Relaxed crystal structures

In2Si2O7 (P21/c), relaxed in HSE06:
{"group": "P2_1/c", "cell": {"a": 4.709, "b": 10.329, "c": 5.416, "beta": 97.12}, "sites": [["In", "4e", 0.8942, 0.3473, 0.0928], ["Si", "4e", 0.3608, 0.3878, 0.6513], ["O", "2b", 0.5, 0.5, 0.5], ["O", "4e", 0.2054, 0.455, 0.8737], ["O", "4e", 0.1183, 0.3151, 0.4602], ["O", "4e", 0.6186, 0.2929, 0.7672]]}
